Relaxed structures: Fm-3m ZrB12(110) on P63/mmc Mg(10-10)

3 cells of ZrB12(110) on 7 of Mg(10-10), with [1-10] along [0001]; the film is strained by +0.2% and −0.8% in the plane and +0.2% along its normal. The learned potential PET-MAD placed the film on the substrate, for up to three pairs of terminations. DFT then relaxed up to 6 Å on each side of the interface, with the rest of the substrate held and the rest of the film rigid, and the same atoms of each slab alone.

The interface (144 B, 70 Mg and 12 Zr atoms), relaxed in r2SCAN+rVV10:
226
Lattice="0 5.2365 0 -21.9923 0 0 0 0 38.4" pbc="T T F"
Mg -18.855 3.925 7.692
Mg -15.713 3.925 7.692
Mg -12.571 3.925 7.692
Mg -9.429 3.925 7.692
Mg -6.287 3.925 7.692
Mg -3.146 3.925 7.692
Mg -0.004 3.925 7.692
Mg -20.425 1.307 8.456
Mg -17.284 1.307 8.456
Mg -14.142 1.307 8.456
Mg -11 1.307 8.456
Mg -7.858 1.307 8.456
Mg -4.717 1.307 8.456
Mg -1.575 1.307 8.456
Mg -20.424 3.926 10.382
Mg -17.283 3.926 10.382
Mg -14.141 3.926 10.382
Mg -10.999 3.926 10.382
Mg -7.857 3.926 10.382
Mg -4.716 3.926 10.382
Mg -1.574 3.926 10.382
Mg -18.852 1.31 11.234
Mg -15.711 1.31 11.234
Mg -12.569 1.31 11.234
Mg -9.427 1.31 11.234
Mg -6.285 1.31 11.234
Mg -3.144 1.31 11.234
Mg -0.002 1.31 11.234
Mg -18.851 3.927 13.088
Mg -15.709 3.927 13.088
Mg -12.567 3.927 13.088
Mg -9.425 3.927 13.088
Mg -6.284 3.927 13.088
Mg -3.142 3.927 13.088
Mg 0 3.927 13.088
Mg -20.421 1.309 13.995
Mg -17.28 1.309 13.995
Mg -14.138 1.309 13.995
Mg -10.996 1.309 13.995
Mg -7.854 1.309 13.995
Mg -4.713 1.309 13.995
Mg -1.571 1.309 13.995
Mg -7.845 3.87 15.846
Mg -4.673 3.94 15.822
Mg -17.304 3.958 15.849
Mg -14.102 3.863 15.863
Mg -11.003 3.872 15.87
Mg -20.445 3.995 16.002
Mg -1.575 3.986 15.997
Mg -9.405 1.24 16.646
Mg -6.259 1.212 16.65
Mg -15.671 1.199 16.717
Mg -12.517 1.24 16.719
Mg -3.227 1.401 16.728
Mg -18.784 1.425 16.758
Mg -0.028 1.392 16.754
Mg -15.803 3.689 18.477
Mg -6.109 3.686 18.48
Mg -9.477 3.815 18.592
Mg -12.509 3.87 18.787
Mg -18.983 4.291 18.816
Mg -3.12 4.28 18.842
Mg -0.101 4.233 18.97
Mg -7.823 0.964 19.227
Mg -20.36 1.722 19.333
Mg -1.81 1.717 19.317
Mg -13.92 1.167 19.436
Mg -10.659 1.325 19.42
Mg -17.002 1.138 19.754
Mg -5.112 1.092 19.788
B -7.051 2.827 20.527
B -14.24 3.153 20.499
B -15.302 4.62 20.54
B -8.243 4.278 20.597
B -12.034 0.181 20.683
B -18.962 0.511 20.719
B -0.092 0.756 20.721
B -8.836 2.651 20.741
B -6.47 4.467 20.67
B -20.611 5.118 20.704
B -1.578 5.157 20.737
B -3.189 0.569 20.75
B -16.011 3.061 20.784
B -0.146 2.417 20.924
B -20.756 3.45 20.859
B -1.559 3.464 20.857
B -13.469 4.587 21.086
B -7.543 0.095 21.74
B -14.754 0.407 21.717
B -14.819 2.075 21.74
Zr -11.034 3.561 21.718
B -7.654 1.78 21.755
Zr -18.578 3.506 21.837
Zr -3.803 3.541 21.844
B -13.47 3.076 22.243
B -11.392 0.76 22.267
B -18.558 0.882 22.322
B -3.791 0.911 22.295
B -6.27 2.725 22.294
B -21.019 2.688 22.388
B -1.341 2.696 22.391
B -20.929 4.441 22.364
B -8.821 4.373 22.416
B -6.2 4.446 22.43
B -1.438 4.435 22.375
B -15.99 4.493 22.38
B -8.943 2.641 22.495
B -16.225 2.769 22.471
B -13.831 4.683 22.78
B -12.319 1.994 23.107
B -17.264 0.045 23.24
B -10.044 0.023 23.2
B -10.191 1.793 23.233
B -5.077 1.83 23.163
B -2.545 1.789 23.241
B -19.8 0.017 23.294
B -5.056 0.05 23.287
B -2.614 0.015 23.284
B -19.846 1.777 23.26
B -17.357 1.823 23.274
B -14.859 3.385 23.312
B -7.54 3.497 23.29
B -0.181 3.668 23.321
B -12.637 0.307 23.55
B -3.849 2.686 24.139
B -11.265 4.455 24.145
B -18.59 2.688 24.178
B -11.246 2.773 24.216
B -18.542 4.381 24.159
B -3.849 4.377 24.196
Zr -7.493 0.89 24.303
Zr -0.207 0.932 24.357
Zr -15.002 0.954 24.431
B -17.299 0.027 25.043
B -9.949 0.071 24.994
B -12.529 1.762 24.959
B -10.005 1.835 25.048
B -5.14 1.8 25.015
B -2.617 1.798 25.041
B -14.863 3.505 25.003
B -7.535 3.531 24.984
B -0.201 3.569 25.003
B -19.794 0.029 25.078
B -5.122 0.026 25.073
B -2.623 0.035 25.065
B -19.821 1.798 25.068
B -17.322 1.817 25.052
B -12.435 0.037 25.184
B -18.544 0.92 25.939
B -11.214 0.92 25.939
B -3.883 0.92 25.939
B -20.966 2.657 25.939
B -16.112 2.651 25.884
B -13.635 2.657 25.939
B -8.781 2.651 25.884
B -6.305 2.657 25.939
B -1.451 2.651 25.884
B -20.964 4.42 25.94
B -16.114 4.426 25.882
B -13.633 4.42 25.94
B -8.784 4.426 25.882
B -6.302 4.42 25.94
B -1.453 4.426 25.882
Zr -18.499 3.555 26.627
Zr -11.168 3.555 26.627
Zr -3.838 3.555 26.627
B -14.884 0.075 26.811
B -7.553 0.075 26.811
B -0.222 0.075 26.811
B -14.883 1.765 26.809
B -7.552 1.765 26.809
B -0.221 1.765 26.809
B -18.574 0.922 27.603
B -11.243 0.922 27.603
B -3.912 0.922 27.603
B -16.166 2.651 27.652
B -8.835 2.651 27.652
B -1.505 2.651 27.652
B -16.167 4.424 27.653
B -8.836 4.424 27.653
B -1.505 4.424 27.653
B -20.992 2.645 27.786
B -13.661 2.645 27.786
B -6.33 2.645 27.786
B -20.991 4.426 27.788
B -13.66 4.426 27.788
B -6.329 4.426 27.788
B -17.393 0.008 28.497
B -10.062 0.008 28.497
B -2.731 0.008 28.497
B -17.394 1.831 28.496
B -10.063 1.831 28.496
B -2.733 1.831 28.496
B -19.744 0.036 28.592
B -12.413 0.036 28.592
B -5.082 0.036 28.592
B -19.742 1.806 28.595
B -12.412 1.806 28.595
B -5.081 1.806 28.595
B -14.954 3.538 28.673
B -7.623 3.538 28.673
B -0.292 3.538 28.673
Zr -14.982 0.919 29.131
Zr -7.652 0.919 29.131
Zr -0.321 0.919 29.131
B -18.61 2.47 29.84
B -11.279 2.47 29.84
B -3.948 2.47 29.84
B -18.607 4.612 29.837
B -11.276 4.612 29.837
B -3.945 4.612 29.837
B -19.761 0.921 30.104
B -12.43 0.921 30.104
B -5.099 0.921 30.104
B -16.007 3.546 30.107
B -8.676 3.546 30.107
B -1.345 3.546 30.107
B -16.987 1.954 30.259
B -9.656 1.954 30.259
B -2.325 1.954 30.259
B -16.985 5.143 30.264
B -9.654 5.143 30.264
B -2.323 5.143 30.264
B -18.295 0.932 30.83
B -10.964 0.932 30.83
B -3.633 0.932 30.83

The strained slab of Fm-3m ZrB12(110) alone (144 B and 12 Zr atoms), relaxed in r2SCAN+rVV10:
156
Lattice="0 5.2365 0 -21.9923 0 0 0 0 24" pbc="T T F"
B -19.98 1.952 6.738
B -17.058 1.965 6.749
B -12.655 1.964 6.746
B -9.734 1.961 6.748
B -5.328 1.961 6.744
B -2.406 1.951 6.742
B -18.519 1.356 7.025
B -11.196 1.358 7.027
B -3.868 1.355 7.025
B -21.297 2.766 7.203
B -15.754 2.801 7.217
B -13.962 2.797 7.214
B -8.425 2.791 7.215
B -6.635 2.793 7.211
B -1.089 2.768 7.206
B -14.857 1.595 8.14
B -7.526 1.594 8.145
B -0.195 1.591 8.161
Zr -18.525 3.5 8.323
Zr -11.188 3.501 8.323
Zr -3.855 3.499 8.323
B -14.852 5.162 8.288
B -7.52 5.161 8.292
B -0.19 5.159 8.303
B -18.528 0.942 8.729
B -11.199 0.942 8.73
B -3.869 0.942 8.728
B -20.863 4.236 8.727
B -16.173 4.238 8.735
B -13.535 4.234 8.725
B -8.842 4.24 8.738
B -6.203 4.233 8.723
B -1.514 4.241 8.739
B -20.937 2.583 8.959
B -16.1 2.582 8.967
B -13.612 2.581 8.964
B -8.771 2.583 8.967
B -6.28 2.58 8.962
B -1.444 2.584 8.963
B -19.703 5.188 9.632
B -17.352 5.189 9.619
B -12.376 5.187 9.63
B -10.02 5.191 9.621
B -5.042 5.186 9.629
B -2.692 5.191 9.621
B -19.779 1.723 9.784
B -17.274 1.72 9.774
B -12.451 1.722 9.785
B -9.944 1.721 9.775
B -5.119 1.722 9.784
B -2.616 1.722 9.774
B -14.849 3.639 9.76
B -7.517 3.639 9.759
B -0.187 3.64 9.756
B -18.526 2.655 10.648
B -11.196 2.655 10.648
B -3.866 2.655 10.648
B -18.525 4.344 10.643
B -11.195 4.344 10.642
B -3.865 4.343 10.643
Zr -14.867 1.025 10.825
Zr -7.541 1.025 10.823
Zr -0.207 1.026 10.82
B -17.262 0.047 11.444
B -9.932 0.046 11.445
B -2.602 0.046 11.445
B -14.847 3.583 11.44
B -7.516 3.583 11.44
B -0.185 3.582 11.439
B -19.786 0.044 11.47
B -12.456 0.045 11.47
B -5.126 0.045 11.47
B -19.78 1.813 11.542
B -17.274 1.811 11.524
B -12.449 1.813 11.542
B -9.944 1.812 11.525
B -5.119 1.812 11.542
B -2.614 1.811 11.524
B -16.091 2.67 12.33
B -8.76 2.67 12.33
B -1.429 2.67 12.33
B -16.093 4.446 12.329
B -8.762 4.446 12.329
B -1.431 4.446 12.329
B -18.523 0.94 12.386
B -11.192 0.94 12.386
B -3.861 0.94 12.386
B -20.945 2.677 12.386
B -13.614 2.677 12.386
B -6.283 2.677 12.386
B -20.942 4.439 12.386
B -13.612 4.439 12.386
B -6.281 4.439 12.386
Zr -18.478 3.574 13.074
Zr -11.147 3.574 13.074
Zr -3.816 3.574 13.074
B -14.862 0.095 13.257
B -7.532 0.095 13.257
B -0.201 0.095 13.257
B -14.861 1.784 13.255
B -7.531 1.784 13.255
B -0.2 1.784 13.255
B -18.552 0.942 14.049
B -11.221 0.942 14.049
B -3.891 0.942 14.049
B -16.145 2.67 14.098
B -8.814 2.67 14.098
B -1.483 2.67 14.098
B -16.145 4.443 14.099
B -8.815 4.443 14.099
B -1.484 4.443 14.099
B -20.971 2.665 14.233
B -13.64 2.665 14.233
B -6.309 2.665 14.233
B -20.969 4.446 14.234
B -13.638 4.446 14.234
B -6.308 4.446 14.234
B -17.371 0.027 14.943
B -10.04 0.027 14.943
B -2.71 0.027 14.943
B -17.373 1.851 14.942
B -10.042 1.851 14.942
B -2.711 1.851 14.942
B -19.722 0.056 15.039
B -12.391 0.056 15.039
B -5.061 0.056 15.039
B -19.721 1.825 15.041
B -12.39 1.825 15.041
B -5.059 1.825 15.041
B -14.932 3.558 15.119
B -7.602 3.558 15.119
B -0.271 3.558 15.119
Zr -14.961 0.938 15.577
Zr -7.63 0.938 15.577
Zr -0.299 0.938 15.577
B -18.588 2.489 16.286
B -11.257 2.489 16.286
B -3.926 2.489 16.286
B -18.585 4.631 16.284
B -11.254 4.631 16.284
B -3.924 4.631 16.284
B -19.739 0.941 16.55
B -12.408 0.941 16.55
B -5.077 0.941 16.55
B -15.986 3.566 16.553
B -8.655 3.566 16.553
B -1.324 3.566 16.553
B -16.965 1.974 16.706
B -9.634 1.974 16.706
B -2.304 1.974 16.706
B -16.963 5.162 16.71
B -9.632 5.162 16.71
B -2.302 5.162 16.71
B -18.273 0.951 17.277
B -10.943 0.951 17.277
B -3.612 0.951 17.277
